Relaxed structures: Fm-3m NaF(100) on Fm-3m PbTe(100)

2 cells of NaF(100) on 1 of PbTe(100), with [010] along [011]; the film is strained by +1.2% and +1.2% in the plane and −0.2% along its normal. The learned potential PET-MAD placed the film on the substrate, for up to three pairs of terminations. DFT then relaxed up to 6 Å on each side of the interface, with the rest of the substrate held and the rest of the film rigid, and the same atoms of each slab alone.

The interface (16 F, 16 Na, 7 Pb and 7 Te atoms), relaxed in r2SCAN+rVV10:
46
Lattice="4.6017 0 0 0 4.6017 0 0 0 51.84" pbc="T T F"
Te 2.296 2.303 6.646
Pb 4.596 0.011 6.796
Pb 2.304 2.302 9.768
Te 0 4.597 9.868
Pb 0 0 13.161
Te 2.301 2.301 13.161
Te 0 0 16.415
Pb 2.301 2.301 16.415
Pb 0 0 19.669
Te 2.301 2.301 19.669
Pb 2.295 2.296 22.994
Te 4.597 4.596 22.953
Pb 4.522 0.008 26.05
Te 2.288 2.296 26.142
F 4.383 0.03 29.049
Na 2.081 0.033 29.216
Na 4.365 2.33 29.214
F 2.06 2.335 29.383
F 2.075 0.031 31.519
Na 4.375 0.028 31.496
F 4.37 2.33 31.519
Na 2.071 2.33 31.568
Na 2.073 0.028 33.807
F 4.374 0.029 33.796
F 2.072 2.33 33.824
Na 4.374 2.329 33.808
F 2.071 0.029 36.09
Na 4.372 0.029 36.09
Na 2.071 2.33 36.09
F 4.372 2.33 36.09
Na 2.071 0.029 38.359
F 4.372 0.029 38.359
F 2.071 2.33 38.359
Na 4.372 2.33 38.359
F 2.071 0.029 40.627
Na 4.372 0.029 40.627
Na 2.071 2.33 40.627
F 4.372 2.33 40.627
Na 2.077 0.033 42.912
F 4.378 0.033 42.907
F 2.077 2.333 42.907
Na 4.378 2.334 42.912
F 2.072 0.029 45.212
Na 4.372 0.028 45.179
Na 2.071 2.329 45.179
F 4.372 2.329 45.212

The strained slab of Fm-3m NaF(100) alone (16 F and 16 Na atoms), relaxed in r2SCAN+rVV10:
32
Lattice="4.6017 0 0 0 4.6017 0 0 0 30.24" pbc="T T F"
F 4.372 0.026 7.141
F 2.071 2.327 7.141
Na 2.071 0.026 7.158
Na 4.372 2.326 7.157
F 2.069 0.026 9.433
Na 4.369 0.027 9.428
Na 2.069 2.326 9.431
F 4.37 2.327 9.433
Na 2.07 0.027 11.714
F 4.371 0.027 11.713
F 2.071 2.328 11.714
Na 4.371 2.327 11.714
F 2.071 0.027 13.994
Na 4.372 0.027 13.994
Na 2.071 2.328 13.994
F 4.372 2.328 13.994
Na 2.071 0.027 16.263
F 4.372 0.027 16.263
F 2.071 2.328 16.263
Na 4.372 2.328 16.263
F 2.071 0.027 18.531
Na 4.372 0.027 18.531
Na 2.071 2.328 18.531
F 4.372 2.328 18.531
Na 2.077 0.031 20.816
F 4.378 0.031 20.811
F 2.078 2.332 20.811
Na 4.378 2.332 20.816
F 2.072 0.027 23.116
Na 4.372 0.026 23.083
Na 2.071 2.327 23.083
F 4.373 2.327 23.116
